Relaxed crystal structures

La4Rh3Au (Pmm2), relaxed in r2SCAN:
{"group": "Pmm2", "cell": {"a": 4.013, "b": 4.503, "c": 10.914}, "sites": [["La", "1a", 0, 0, 0], ["La", "1b", 0, 0.5, 0.2931], ["La", "1c", 0.5, 0, 0.5038], ["La", "1d", 0.5, 0.5, 0.7687], ["Rh", "1a", 0, 0, 0.7428], ["Rh", "1b", 0, 0.5, 0.5519], ["Rh", "1c", 0.5, 0, 0.2365], ["Au", "1d", 0.5, 0.5, 0.0642]]}

Ag4Hg (I4/m), relaxed in r2SCAN:
{"group": "I4/m", "cell": {"a": 6.576, "c": 4.187}, "sites": [["Ag", "8h", 0.1968, 0.401, 0], ["Hg", "2a", 0, 0, 0]]}
